Relaxed structures from a DFT study of these cases:
- an O vacancy with added NH near the interface of amorphous HfO2 on amorphous In2O3
- an O vacancy near the interface of amorphous HfO2 on amorphous In2O3

They can include metastable forms and reference structures, such as a clean host or a free molecule. Learned potentials proposed many of the starting structures, and made any amorphous part.

A periodic cell (HHf40In52NO157, charge +4), relaxed in r2SCAN:
251
Lattice="11 0 0 0 11 0 0 0 26.2338" pbc="T T T"
O 10.885 9.435 0.021
Hf 7.717 8.104 0.209
In 1.873 5.505 0.336
Hf 5.555 5.457 0.316
O 5.85 9.473 0.264
O 10.966 4.499 0.436
O 9.527 7.15 0.358
O 1.055 0.743 0.547
In 9.766 0.142 0.639
O 3.854 6.406 0.57
O 7.711 0.85 0.736
O 2.664 3.6 0.991
In 0.705 2.73 1.194
O 2.671 9.511 1.207
In 4.356 8.285 1.342
In 5.74 0.339 1.387
O 3.78 1.226 1.581
O 6.421 7.218 1.639
O 8.626 9.362 1.67
O 9.856 1.925 1.875
In 10.638 8.346 1.893
In 7.904 2.901 2.027
O 5.535 4.604 2.111
O 1.332 6.802 2.167
In 2.112 0.149 2.438
O 6.103 2.013 2.649
In 4.17 3.052 2.665
O 0.934 5.463 2.785
O 8.149 4.812 2.944
O 0.231 10.141 3.018
O 1.365 2.085 3.187
In 7.453 9.235 3.342
O 5.586 10.207 3.255
In 6.407 6.002 3.44
O 4.241 7.59 3.401
In 9.962 5.487 3.571
O 10.012 7.583 3.782
In 10.28 1.598 3.906
In 2.53 6.543 4.002
O 8.256 2.174 4.15
O 3.454 4.567 4.11
O 10.536 3.655 4.526
O 7.154 7.617 4.5
O 2.635 10.647 4.494
In 6.31 1.032 4.577
O 4.289 2.091 4.643
In 1.616 3.659 4.642
In 4.226 9.181 4.831
O 7.863 10.539 4.905
In 0.738 9.672 5.021
O 6.343 5.093 5.418
O 2.196 8.158 5.365
O 10.683 0.574 5.641
In 8.189 3.706 5.569
O 1.362 5.633 5.588
O 9.186 5.562 5.654
In 8.914 7.606 5.691
In 4.745 3.784 5.836
In 3.152 0.944 6.134
O 6.613 2.467 6.23
O 5.056 10.784 6.163
O 1.767 2.631 6.421
O 10.313 9.004 6.48
O 4.571 7.995 6.596
In 8.935 10.693 6.633
In 10.78 4.999 6.93
In 5.957 6.437 7.146
In 2.617 6.862 7.118
O 7.518 7.951 7.219
O 4.146 5.274 7.28
O 9.6 3.211 7.36
In 0.299 1.657 7.534
O 4.142 2.414 7.469
O 1.843 10.969 7.586
In 5.95 1.46 7.902
In 5.664 9.442 7.853
O 1.54 5.103 8.14
O 7.354 10.854 8.065
O 10.098 6.526 8.214
O 10.053 0.209 8.36
In 0.305 9.348 8.5
In 2.932 3.691 8.574
O 7.247 5.248 8.605
O 1.707 7.791 8.774
O 4.685 0.07 9.039
In 8.3 7.199 9.032
O 5.707 7.769 9.088
In 8.616 3.549 9.324
O 1.457 2.252 9.361
In 2.653 0.458 9.589
O 6.595 2.531 9.594
In 0.595 6.05 9.71
O 9.511 8.913 9.663
In 8.615 10.893 9.983
O 10.335 4.394 10.051
In 5.966 4.649 10.183
O 4.007 4.135 10.26
O 1.15 10.227 10.299
O 9.233 1.9 10.637
In 5.571 1.001 10.9
O 6.673 10.178 10.864
In 0.271 2.841 11.106
O 7.813 7.316 11.082
In 5.756 8.23 11.103
O 3.576 1.145 11.391
O 0.28 7.198 11.401
O 7.637 4.42 11.462
O 1.591 4.892 11.486
O 5.418 6.151 11.611
In 1.623 8.763 11.595
In 9.515 8.302 11.808
O 3.636 8.665 11.915
O 9.057 10.326 12.032
In 3.573 5.233 12.096
In 8.261 2.729 12.504
O 6.711 1.308 12.568
O 0.933 1.568 12.743
In 7.38 6.091 12.799
O 10.238 3.676 12.892
In 0.088 5.546 12.91
In 3.024 2.2 13.133
H 4.179 10.13 13.118
O 4.512 3.67 13.21
O 6.181 8.522 13.176
In 7.228 10.354 13.21
O 0.376 9.08 13.27
N 3.66 9.262 13.266
O 9.36 6.856 13.39
In 10.38 10.898 13.519
O 3.563 6.321 13.924
O 9.278 1.58 14.026
O 1.705 3.847 14.15
O 7.316 3.529 14.344
O 3.688 0.882 14.585
Hf 0.192 2.61 14.589
O 6.263 6.091 14.582
O 8.953 9.409 14.604
Hf 4.766 7.92 14.718
In 2.254 10.264 14.706
O 0.624 6.253 14.799
Hf 5.47 4.119 14.954
O 6.962 0.27 15.16
O 0.591 0.488 15.156
Hf 10.442 7.944 15.16
Hf 2.414 5.48 15.475
O 1.3 8.663 15.649
Hf 8.03 2.101 15.681
O 9.767 3.538 15.7
O 6.433 8.412 15.808
O 3.627 3.854 15.927
O 3.957 9.598 15.915
Hf 4.97 0.501 16.197
O 9.131 6.41 16.206
O 5.958 2.466 16.305
O 3.524 7.056 16.328
Hf 8.126 9.941 16.497
O 9.239 0.688 16.589
O 1.004 2.422 16.572
Hf 7.175 6.753 16.598
O 5.84 5.169 16.791
O 10.035 9.077 16.873
Hf 9.443 4.646 17.309
Hf 2.38 8.419 17.349
Hf 0.21 0.753 17.395
O 1.797 5.027 17.369
O 8.138 3.103 17.538
O 6.292 10.603 17.481
O 3.71 1.058 17.606
Hf 2.635 3.103 17.656
O 7.848 8.249 17.848
O 1.551 10.308 17.833
Hf 6.357 3.837 18.129
O 0.762 7.42 18.115
O 7.735 5.502 18.341
O 4.471 3.335 18.573
O 10.677 4.389 18.79
O 8.557 10.281 18.798
O 1.566 1.613 18.929
Hf 10.02 8.53 18.875
O 10.149 1.488 19.035
O 3.248 8.969 19.149
Hf 6.63 9.586 19.146
Hf 2.982 0.073 19.361
Hf 1.271 5.771 19.364
O 5.873 7.749 19.386
O 2.184 3.833 19.639
O 3.205 6.202 19.598
O 9.112 7.132 19.945
O 5.009 10.632 19.924
Hf 0.286 2.86 20.128
O 6.17 4.398 20.152
Hf 7.19 6.338 20.267
O 10.553 9.856 20.281
Hf 8.998 0.522 20.415
Hf 4.129 3.591 20.538
Hf 4.073 7.618 20.52
O 7.246 1.737 20.577
O 0.539 7.389 20.626
O 3.72 1.624 20.785
O 7.247 10.17 21.06
O 0.335 4.853 21.188
O 1.99 10.669 21.199
O 9.631 2.41 21.343
O 8.484 5.062 21.327
Hf 5.672 0.705 21.533
O 5.513 6.604 21.549
Hf 7.502 3.414 21.845
Hf 0.889 9.043 21.751
Hf 9.956 6.464 21.855
O 1.144 2.397 21.983
O 3.25 4.656 22.002
O 7.846 7.517 22.026
O 2.829 8.008 22.064
O 5.42 2.773 22.178
O 9.359 0.055 22.378
O 10.056 8.455 22.669
O 4.3 10.858 22.736
Hf 2.517 0.984 22.808
Hf 8.093 9.49 22.89
Hf 1.365 4.367 22.988
O 6.512 4.714 23.228
O 0.705 6.393 23.214
Hf 10.283 1.696 23.282
Hf 6.518 6.741 23.404
O 6.829 0.262 23.518
O 8.291 2.751 23.544
Hf 4.504 4.312 23.613
O 6.204 8.77 23.67
O 0.855 0.496 23.797
O 3.041 2.74 23.815
O 9.27 6.21 23.944
O 1.2 8.946 23.852
O 10.846 3.555 24.033
O 4.603 6.352 24.027
Hf 2.67 7.256 24.006
O 2.529 5.152 24.506
Hf 5.064 10.252 24.533
Hf 10.499 7.796 24.711
O 8.619 8.953 24.818
O 3.161 0.336 24.891
O 9.399 1.057 25.033
O 3.567 8.831 24.976
Hf 7.462 1.7 25.083
In 9.402 4.595 25.262
O 4.965 3.838 25.543
O 6.927 6.501 25.451
O 5.502 1.094 25.561
Hf 1.804 9.998 25.566
O 1.308 7.304 25.655
In 3.582 2.171 25.851
O 7.832 3.539 26.181

A periodic cell (HHf40In52NO157, charge +4), relaxed in r2SCAN:
251
Lattice="11 0 0 0 11 0 0 0 26.2338" pbc="T T T"
Hf 7.683 8.131 0.222
Hf 5.494 5.499 0.267
O 9.489 7.185 0.32
O 5.783 9.487 0.262
O 10.892 4.565 0.403
O 1.006 0.848 0.539
O 3.795 6.445 0.509
In 1.719 5.676 0.62
In 9.78 0.217 0.66
O 7.675 0.871 0.75
O 2.646 3.68 0.965
O 2.732 9.708 1.093
In 0.688 2.886 1.346
In 4.227 8.297 1.346
In 5.659 0.364 1.379
O 3.724 1.301 1.57
O 6.392 7.219 1.593
O 8.618 9.381 1.657
O 9.836 2.002 1.9
In 10.688 8.357 1.873
In 7.858 2.883 2.001
O 5.527 4.632 2.051
O 1.482 7.294 2.067
In 2.064 0.181 2.419
O 6.043 2.044 2.633
In 4.143 3.106 2.642
O 0.923 4.797 2.861
O 0.139 10.22 3.034
O 8.125 4.721 3.138
O 1.287 1.984 3.272
In 7.419 9.278 3.299
O 5.543 10.231 3.264
In 6.237 6.075 3.41
O 4.24 7.497 3.38
In 10.065 5.406 3.536
O 9.995 7.51 3.731
In 2.316 6.485 3.758
In 10.227 1.513 3.934
O 8.188 2.022 4.087
O 3.45 4.553 4.118
O 7.065 7.659 4.444
O 2.628 10.592 4.467
In 6.277 1.005 4.57
O 4.288 2.047 4.627
In 1.537 3.641 4.582
In 4.19 9.092 4.813
O 10.367 3.519 4.858
In 0.722 9.615 4.978
O 7.803 10.46 4.968
In 8.065 3.786 5.238
O 2.192 8.1 5.256
O 6.252 5.123 5.362
O 1.266 5.637 5.52
In 8.841 7.61 5.566
O 10.663 0.516 5.692
O 9.12 5.586 5.667
In 4.694 3.756 5.795
In 3.141 0.933 6.056
O 6.614 2.518 6.201
O 5.026 10.752 6.209
O 1.794 2.625 6.4
O 10.293 8.925 6.462
O 4.551 7.962 6.64
In 8.934 10.641 6.648
In 10.724 4.87 6.796
In 2.561 6.774 6.931
In 5.93 6.381 7.119
O 4.081 5.237 7.211
O 7.49 7.963 7.156
In 0.299 1.665 7.511
O 4.131 2.35 7.505
O 1.829 10.935 7.52
O 9.8 3.178 7.689
In 5.715 9.422 7.799
In 5.997 1.515 7.911
O 1.442 5.051 8.1
O 7.367 10.88 8.106
O 10.103 0.159 8.383
In 0.348 9.393 8.433
In 2.945 3.736 8.53
O 9.761 6.047 8.457
O 1.595 7.746 8.533
O 7.132 5.265 8.619
In 8.127 7.289 9.057
O 4.701 0.034 9.187
O 5.883 7.842 9.161
In 2.691 0.391 9.41
O 1.599 2.197 9.44
In 8.957 4.071 9.393
In 0.547 6.193 9.557
O 9.598 8.818 9.618
O 6.394 2.433 9.734
In 8.704 10.898 9.989
O 3.977 4.493 10.136
In 6.004 4.493 10.219
O 1.337 10.121 10.281
O 10.646 4.584 10.547
O 9.356 1.923 10.627
In 5.668 0.878 10.946
O 6.832 10.105 10.932
In 0.331 2.724 11.144
O 7.908 7.345 11.204
In 5.778 8.133 11.21
O 7.868 4.362 11.285
O 0.547 7.146 11.418
In 1.943 8.713 11.6
O 5.757 6.017 11.734
In 9.714 8.215 11.725
O 3.666 7.732 11.812
O 3.68 0.84 11.903
O 1.941 4.434 11.965
In 3.731 5.553 12.021
O 9.253 10.236 12.012
In 8.351 2.673 12.432
O 6.812 1.266 12.588
O 0.973 1.591 12.835
In 7.672 5.893 12.803
In 0.223 5.437 12.851
O 10.24 3.636 13.019
N 3.658 0.112 13.118
In 2.817 2.766 13.123
O 4.626 3.716 13.051
O 5.801 8.903 13.217
In 7.39 10.326 13.199
H 4.521 10.549 13.163
O 0.817 9.251 13.315
O 9.564 6.854 13.384
In 10.527 10.909 13.467
O 9.276 1.507 14.019
O 3.789 1.085 14.197
O 7.325 3.672 14.203
O 4.01 6.021 14.198
O 1.567 3.879 14.488
O 6.566 6.257 14.579
O 9.034 9.355 14.624
Hf 0.103 2.572 14.711
O 0.833 6.4 14.651
Hf 5.43 4.311 14.801
Hf 4.92 7.889 14.779
In 2.17 10.161 14.778
O 7.014 0.275 15.124
O 0.609 0.453 15.229
Hf 10.497 7.892 15.26
O 4.115 9.762 15.361
Hf 7.973 2.174 15.593
Hf 2.464 5.545 15.556
O 9.659 3.565 15.703
O 3.652 3.847 15.906
O 6.419 8.446 15.905
O 1.301 8.636 15.867
Hf 5.022 0.556 16.097
O 5.919 2.521 16.131
O 9.258 6.436 16.245
O 3.476 7.261 16.351
Hf 8.159 10.04 16.514
O 9.201 0.802 16.583
Hf 7.266 6.776 16.588
O 0.857 2.384 16.687
O 5.791 5.295 16.72
O 10.086 9.306 16.94
O 1.757 5.026 17.348
O 3.586 1.005 17.366
Hf 9.393 4.617 17.353
O 6.219 10.65 17.408
Hf 0.151 0.631 17.456
O 8.014 3.12 17.508
Hf 2.578 3.082 17.606
Hf 2.242 8.238 17.658
O 7.915 8.299 17.825
Hf 6.241 3.897 18.032
O 1.51 10.193 18.016
O 0.487 7.307 18.102
O 7.705 5.529 18.291
O 4.434 3.195 18.545
O 10.63 4.33 18.795
O 8.444 10.38 18.776
O 1.587 1.608 18.938
Hf 9.903 8.555 18.887
O 10.153 1.448 19.061
Hf 6.547 9.658 19.128
O 3.404 9.069 19.155
O 2.953 6.564 19.265
Hf 2.976 0.106 19.378
Hf 1.129 5.739 19.408
O 5.867 7.801 19.385
O 2.186 3.885 19.595
O 5.038 10.836 19.843
O 9.041 7.126 19.947
Hf 0.284 2.823 20.147
O 6.084 4.429 20.053
Hf 7.13 6.35 20.267
O 10.435 9.857 20.302
Hf 8.944 0.547 20.441
Hf 4.111 3.54 20.528
Hf 4.014 7.619 20.511
O 7.223 1.761 20.61
O 0.478 7.399 20.624
O 3.631 1.623 20.848
O 7.184 10.172 21.047
O 0.288 4.839 21.167
O 1.944 10.651 21.16
O 9.616 2.408 21.34
O 8.434 5.06 21.292
O 5.438 6.598 21.505
Hf 5.658 0.728 21.576
Hf 0.827 9.049 21.758
Hf 7.465 3.43 21.861
O 3.225 4.708 21.896
Hf 9.887 6.472 21.87
O 1.118 2.398 21.974
O 7.776 7.517 22.009
O 2.769 7.993 22.024
O 5.386 2.791 22.149
O 9.295 0.072 22.396
O 9.985 8.464 22.656
O 4.257 10.828 22.7
Hf 2.499 0.997 22.789
Hf 8.034 9.501 22.889
Hf 1.334 4.382 23
O 6.452 4.749 23.178
O 0.647 6.396 23.17
Hf 10.241 1.703 23.299
Hf 6.471 6.767 23.411
O 6.772 0.289 23.498
O 8.242 2.765 23.541
Hf 4.43 4.368 23.587
O 6.141 8.796 23.637
O 0.821 0.5 23.783
O 2.991 2.786 23.756
O 1.141 8.961 23.827
O 9.205 6.225 23.914
O 10.792 3.576 23.994
O 4.564 6.395 24.016
Hf 2.596 7.255 24.027
O 2.508 5.176 24.453
Hf 5.005 10.262 24.543
Hf 10.438 7.827 24.711
O 3.131 0.415 24.832
O 8.55 8.973 24.801
O 3.489 8.88 24.931
O 9.348 1.07 25.03
Hf 7.413 1.721 25.102
In 9.364 4.624 25.249
O 6.896 6.524 25.422
O 4.944 3.859 25.486
Hf 1.743 10.099 25.517
O 5.457 1.111 25.557
O 1.224 7.278 25.597
In 3.509 2.24 25.841
O 7.797 3.554 26.167
O 10.855 9.491 26.222

A periodic cell (HHf40In52NO157, charge +4), relaxed in r2SCAN:
251
Lattice="11 0 0 0 11 0 0 0 26.2338" pbc="T T T"
Hf 5.371 5.467 0.104
Hf 7.766 8.21 0.224
O 5.843 9.505 0.241
O 9.543 7.216 0.292
O 10.941 4.576 0.36
O 1.101 0.86 0.523
In 9.828 0.233 0.609
O 3.786 6.518 0.578
O 7.722 0.898 0.721
In 1.707 5.726 0.671
O 2.716 3.712 0.953
O 2.776 9.687 1.111
In 0.756 2.906 1.322
In 5.74 0.387 1.372
In 4.348 8.359 1.376
O 3.797 1.307 1.561
O 8.694 9.473 1.664
O 9.923 1.999 1.842
In 7.949 2.857 1.931
O 5.57 4.728 1.936
O 6.635 7.552 1.873
In 10.673 8.433 1.894
O 1.38 7.29 2.15
In 2.141 0.197 2.409
O 6.111 2.11 2.599
In 4.219 3.146 2.6
O 0.952 4.78 2.826
O 8.226 4.687 3.093
O 0.211 10.257 3.083
O 1.35 1.994 3.256
In 6.459 6.013 3.315
In 7.433 9.098 3.31
O 5.636 10.245 3.257
O 4.257 7.557 3.373
In 10.138 5.453 3.552
O 9.769 7.537 3.653
In 2.398 6.507 3.75
In 10.316 1.446 3.874
O 8.286 1.935 3.997
O 3.477 4.577 4.081
In 6.38 0.979 4.53
O 2.712 10.622 4.477
O 4.361 2.054 4.56
In 1.571 3.652 4.562
O 6.957 7.556 4.689
O 10.393 3.516 4.828
In 4.243 9.124 4.805
In 0.84 9.668 5.023
O 7.896 10.35 4.962
In 8.18 3.704 5.178
O 6.327 5.007 5.225
O 2.265 8.097 5.268
O 1.22 5.653 5.483
In 8.916 7.67 5.614
O 10.781 0.549 5.696
In 4.743 3.758 5.731
O 9.133 5.614 5.675
In 3.274 0.971 6.057
O 6.753 2.458 6.129
O 5.136 10.801 6.159
O 1.928 2.672 6.383
O 10.405 8.948 6.455
In 6.024 6.556 6.64
In 9.043 10.668 6.628
O 4.621 8.094 6.693
In 10.722 4.869 6.81
In 2.555 6.743 6.919
O 4.112 5.293 7.121
O 7.624 8.256 7.197
O 4.304 2.443 7.399
In 0.462 1.673 7.505
O 2.038 10.972 7.569
O 9.933 3.133 7.661
In 5.935 9.564 7.65
In 6.18 1.708 7.997
O 1.484 5.029 8.114
O 7.545 0.066 8.155
O 10.259 0.175 8.362
In 3.012 3.7 8.436
O 1.471 7.677 8.422
In 0.471 9.442 8.476
O 9.586 5.931 8.565
O 6.654 6.081 8.559
In 8.107 7.512 9.127
O 7.093 3.005 9.307
O 1.663 2.203 9.371
In 2.857 0.434 9.527
O 4.913 0.728 9.477
In 9.09 3.838 9.461
In 0.473 6.169 9.523
O 6.204 8.884 9.541
O 9.662 8.905 9.683
In 8.837 0.07 9.926
In 6.178 4.752 9.982
O 4.296 3.815 10.194
O 1.542 10.02 10.269
O 10.758 4.497 10.578
O 9.516 1.956 10.661
O 3.255 7.086 10.995
In 5.242 7.88 10.964
In 5.163 2.039 11.178
In 0.537 2.656 11.174
O 7.906 4.5 11.325
O 7.724 7.537 11.29
O 0.391 7.044 11.389
In 1.868 8.512 11.634
O 3.325 1.117 11.707
O 5.635 5.941 11.652
In 9.63 8.278 11.79
O 8.912 10.319 11.922
O 6.871 1.252 11.969
O 1.962 4.112 12.047
In 3.687 5.219 11.974
H 3.445 0.255 12.166
In 8.357 2.75 12.418
In 0.144 5.368 12.772
In 7.584 6.018 12.765
O 3.303 9.576 12.844
O 0.838 1.44 12.9
N 4.522 8.741 12.91
O 4.668 3.404 12.994
O 10.215 3.576 13.054
O 0.281 9.024 13.139
In 7.293 10.631 13.249
In 2.801 2.503 13.446
O 9.478 6.803 13.379
In 10.369 10.864 13.446
O 5.521 9.44 13.597
O 9.067 1.443 13.977
O 3.93 5.859 14.11
O 7.216 3.543 14.204
O 1.465 3.771 14.536
O 6.449 6.263 14.508
O 8.879 9.41 14.545
O 3.577 0.976 14.648
O 0.802 6.334 14.566
Hf 10.989 2.489 14.713
In 2.263 10.345 14.741
Hf 5.382 4.272 14.814
Hf 4.784 7.84 14.927
O 6.862 0.353 15.141
Hf 10.495 7.918 15.057
O 0.469 0.391 15.214
Hf 2.382 5.42 15.515
O 1.319 8.674 15.561
Hf 7.896 2.171 15.679
O 9.582 3.518 15.716
O 3.618 3.762 15.829
O 6.438 8.418 15.865
O 3.913 9.591 15.915
Hf 4.922 0.531 16.187
O 9.265 6.393 16.207
O 5.89 2.533 16.259
O 3.457 7.065 16.327
Hf 7.3 6.753 16.539
Hf 8.119 9.973 16.474
O 9.138 0.75 16.556
O 0.822 2.339 16.682
O 5.824 5.269 16.651
O 10.06 9.167 16.816
Hf 0.09 0.639 17.442
Hf 9.393 4.609 17.366
O 1.789 4.96 17.364
Hf 2.309 8.431 17.368
O 6.265 10.609 17.442
O 3.671 1.064 17.613
O 8.026 3.106 17.583
Hf 2.553 2.994 17.658
O 7.897 8.254 17.808
O 1.562 10.287 17.809
Hf 6.25 3.917 18.036
O 0.723 7.386 18.081
O 7.697 5.537 18.273
O 4.395 3.38 18.503
O 8.531 10.296 18.749
O 10.654 4.376 18.799
Hf 9.973 8.509 18.817
O 1.519 1.539 18.961
O 10.088 1.498 19.024
Hf 6.602 9.584 19.116
O 3.211 8.919 19.16
Hf 2.955 0.034 19.383
Hf 1.26 5.739 19.382
O 5.861 7.745 19.383
O 2.142 3.778 19.607
O 3.202 6.154 19.592
O 9.085 7.117 19.908
O 4.99 10.613 19.888
Hf 0.259 2.832 20.139
O 6.12 4.42 20.078
O 10.552 9.824 20.199
Hf 7.153 6.342 20.279
Hf 8.948 0.525 20.396
Hf 4.1 3.58 20.491
Hf 4.06 7.568 20.547
O 7.216 1.721 20.55
O 0.535 7.341 20.617
O 3.7 1.605 20.746
O 7.231 10.157 21.011
O 0.335 4.834 21.173
O 1.972 10.636 21.193
O 9.591 2.405 21.321
O 8.462 5.046 21.28
Hf 5.646 0.694 21.513
O 5.506 6.601 21.6
Hf 0.875 9.005 21.728
Hf 7.484 3.397 21.808
Hf 9.92 6.452 21.838
O 3.221 4.644 21.932
O 1.106 2.365 21.972
O 7.829 7.515 21.982
O 5.393 2.78 22.12
O 2.8 7.929 22.072
O 9.357 0.036 22.328
O 10.036 8.449 22.621
O 4.277 10.829 22.691
Hf 2.501 0.978 22.799
Hf 8.07 9.491 22.86
Hf 1.342 4.367 23.012
O 6.518 4.7 23.202
Hf 10.256 1.681 23.262
O 0.565 6.351 23.256
O 6.798 0.249 23.447
O 8.251 2.704 23.482
Hf 4.473 4.315 23.536
Hf 6.636 6.705 23.471
O 6.215 8.737 23.663
O 0.843 0.49 23.802
O 2.989 2.76 23.769
O 1.191 8.938 23.815
O 9.07 6.248 23.899
O 10.782 3.554 23.98
Hf 2.67 7.244 24.061
O 4.697 6.297 24.17
O 2.551 5.18 24.431
Hf 5.064 10.245 24.508
Hf 10.484 7.824 24.689
O 3.171 0.371 24.821
O 8.628 9.006 24.779
O 3.563 8.852 24.934
O 9.359 1.029 24.979
Hf 7.434 1.711 25.056
In 9.398 4.638 25.221
O 4.961 3.761 25.435
O 5.498 1.076 25.527
Hf 1.799 10.058 25.523
O 6.885 6.566 25.587
O 1.288 7.315 25.61
In 3.504 2.19 25.834
O 7.861 3.527 26.107
O 10.909 9.504 26.214

A periodic cell (HHf40In52NO157, charge +4), relaxed in r2SCAN:
251
Lattice="11 0 0 0 11 0 0 0 26.2338" pbc="T T T"
Hf 5.346 5.456 0.109
Hf 7.762 8.212 0.248
O 9.536 7.205 0.303
O 5.83 9.487 0.266
O 10.931 4.568 0.393
O 1.1 0.842 0.529
In 9.813 0.222 0.602
O 3.773 6.518 0.612
O 7.713 0.891 0.721
In 1.694 5.728 0.721
O 2.714 3.701 0.96
O 2.773 9.668 1.12
In 0.755 2.883 1.334
In 5.743 0.368 1.394
In 4.349 8.352 1.423
O 3.799 1.292 1.569
O 8.706 9.475 1.673
O 9.926 1.967 1.853
In 7.957 2.841 1.936
O 5.569 4.731 1.942
O 6.675 7.561 1.935
In 10.678 8.432 1.911
O 1.38 7.286 2.218
In 2.152 0.178 2.422
O 6.116 2.099 2.604
In 4.23 3.132 2.602
O 0.967 4.766 2.833
O 8.231 4.673 3.086
O 0.243 10.221 3.112
O 1.347 1.96 3.265
In 6.481 5.999 3.333
O 5.671 10.22 3.291
O 4.281 7.548 3.419
In 7.48 9.064 3.356
In 10.14 5.427 3.53
O 9.725 7.516 3.646
In 2.427 6.499 3.809
In 10.309 1.389 3.894
O 8.293 1.932 3.992
O 3.487 4.548 4.094
In 6.412 0.951 4.538
O 2.76 10.575 4.479
O 4.366 2.011 4.555
In 1.578 3.625 4.559
O 10.41 3.485 4.816
O 6.964 7.524 4.79
In 4.319 9.105 4.877
O 7.983 10.367 4.922
In 0.903 9.646 5.047
In 8.195 3.673 5.188
O 6.33 4.96 5.207
O 2.354 8.073 5.375
O 1.253 5.647 5.504
In 8.979 7.615 5.642
O 10.77 0.475 5.709
In 4.755 3.702 5.73
O 9.155 5.569 5.656
In 3.294 0.944 6.048
O 6.728 2.445 6.113
O 5.18 10.773 6.223
O 1.927 2.639 6.373
O 10.564 8.841 6.487
In 5.999 6.48 6.631
In 9.046 10.51 6.68
In 10.757 4.838 6.796
O 4.717 8.098 6.796
In 2.588 6.726 7.01
O 4.151 5.262 7.12
O 7.893 8.501 7.223
O 4.287 2.402 7.419
In 0.45 1.622 7.474
O 2.054 10.942 7.545
O 9.95 3.101 7.616
In 6.02 9.545 7.758
In 6.181 1.686 7.992
O 1.54 5.065 8.117
O 7.575 0.108 8.177
O 10.273 0.112 8.377
In 3.043 3.701 8.466
O 9.686 5.952 8.46
O 6.751 6.136 8.519
In 0.549 9.433 8.469
O 1.682 7.696 8.694
In 8.27 7.507 9.079
O 7.126 3.047 9.18
O 1.657 2.217 9.335
In 2.905 0.503 9.463
O 4.956 0.705 9.518
In 9.131 3.684 9.451
In 0.446 6.103 9.555
O 6.529 8.934 9.641
O 9.848 8.829 9.73
In 6.275 4.774 9.959
In 8.831 10.95 9.952
O 4.393 3.79 10.186
O 1.677 10.049 10.261
O 10.782 4.41 10.51
O 9.564 1.837 10.669
O 3.874 6.966 10.693
In 2.327 8.242 10.926
In 5.174 2.001 11.248
In 0.583 2.632 11.203
O 7.978 7.285 11.233
In 5.799 7.824 11.183
O 7.995 4.338 11.26
O 0.685 7.005 11.421
O 3.214 1.265 11.664
O 5.868 5.78 11.787
In 9.804 8.198 11.811
In 3.842 5.203 11.921
O 8.875 10.216 11.942
O 6.85 1.132 12.022
O 2.035 4.186 12.022
H 3.041 0.427 12.122
In 8.382 2.613 12.382
In 7.801 5.762 12.835
In 0.305 5.355 12.879
O 0.828 1.471 12.956
O 4.691 3.401 13.006
O 10.22 3.607 13.018
N 3.163 8.8 13.048
O 5.645 8.886 13.015
O 2.612 9.886 13.185
In 7.166 10.364 13.244
O 0.079 8.965 13.318
O 9.601 6.692 13.375
In 10.33 10.859 13.441
In 2.794 2.615 13.502
O 9.114 1.487 14.014
O 7.256 3.593 14.124
O 3.975 5.948 14.064
O 1.418 3.881 14.524
O 6.581 6.198 14.515
O 8.741 9.393 14.602
O 3.525 1.121 14.722
Hf 10.956 2.538 14.713
O 0.84 6.396 14.67
Hf 5.431 4.352 14.775
Hf 4.713 7.994 14.762
O 6.821 0.392 15.061
Hf 10.523 7.966 15.057
O 0.296 0.443 15.266
In 2.175 10.594 15.275
Hf 2.441 5.495 15.542
Hf 7.894 2.224 15.642
O 9.566 3.583 15.719
O 1.307 8.714 15.666
O 4.072 9.736 15.689
O 3.613 3.816 15.781
O 6.363 8.477 15.753
Hf 4.961 0.651 16.152
O 5.896 2.618 16.202
O 9.211 6.459 16.228
O 3.445 7.188 16.297
Hf 8.059 10.029 16.45
Hf 7.219 6.812 16.469
O 9.039 0.823 16.605
O 5.749 5.333 16.647
O 0.814 2.335 16.681
O 10.061 9.354 16.871
Hf 9.347 4.692 17.363
O 1.812 5.014 17.375
Hf 2.215 8.345 17.45
O 6.239 10.678 17.435
Hf 10.996 0.632 17.464
O 3.661 1.113 17.599
Hf 2.524 3.024 17.642
O 7.984 3.186 17.555
O 1.66 10.354 17.642
O 7.83 8.333 17.75
Hf 6.214 3.991 18.022
O 0.606 7.386 18.129
O 7.632 5.61 18.262
O 4.368 3.415 18.494
O 10.625 4.401 18.785
Hf 9.867 8.564 18.797
O 8.479 10.325 18.804
O 1.466 1.531 18.967
O 10.028 1.534 19.032
Hf 6.556 9.629 19.107
O 3.123 8.965 19.197
Hf 2.934 0.07 19.366
Hf 1.206 5.742 19.421
O 5.823 7.79 19.394
O 3.138 6.24 19.55
O 2.112 3.788 19.604
O 9.034 7.156 19.915
O 4.954 10.646 19.882
Hf 0.223 2.844 20.138
O 6.086 4.449 20.078
O 10.583 9.836 20.141
Hf 7.114 6.372 20.281
Hf 8.89 0.568 20.415
Hf 4.079 3.584 20.486
O 7.18 1.746 20.561
Hf 4.028 7.601 20.558
O 3.673 1.62 20.746
O 0.52 7.32 20.682
O 7.176 10.178 21.032
O 0.297 4.828 21.184
O 1.957 10.652 21.198
O 9.56 2.431 21.334
O 8.428 5.071 21.276
Hf 5.614 0.706 21.525
O 5.471 6.629 21.609
Hf 0.857 9.018 21.728
Hf 7.455 3.424 21.819
O 3.194 4.66 21.916
Hf 9.882 6.472 21.854
O 1.073 2.371 21.973
O 7.801 7.532 22.002
O 5.365 2.796 22.122
O 2.775 7.942 22.09
O 9.34 0.039 22.317
O 10.015 8.467 22.626
O 4.257 10.835 22.701
Hf 2.47 0.982 22.8
Hf 8.043 9.503 22.872
Hf 1.313 4.367 23.019
O 6.489 4.718 23.202
Hf 10.232 1.69 23.266
O 0.519 6.339 23.289
O 6.778 0.259 23.461
O 8.221 2.71 23.485
Hf 4.441 4.327 23.532
Hf 6.615 6.717 23.492
O 6.194 8.747 23.68
O 0.816 0.491 23.801
O 2.964 2.767 23.766
O 1.169 8.932 23.83
O 9.03 6.254 23.914
O 10.762 3.553 24.001
Hf 2.648 7.247 24.076
O 4.677 6.304 24.188
O 2.539 5.181 24.422
Hf 5.043 10.248 24.521
Hf 10.47 7.825 24.7
O 3.149 0.375 24.824
O 8.608 9.004 24.793
O 3.546 8.856 24.939
O 9.336 1.025 24.975
Hf 7.414 1.715 25.064
In 9.392 4.655 25.247
O 4.95 3.754 25.424
O 5.483 1.067 25.547
Hf 1.791 10.054 25.537
O 6.855 6.577 25.618
O 1.275 7.304 25.636
In 3.499 2.185 25.838
O 7.857 3.526 26.117
O 10.901 9.493 26.223
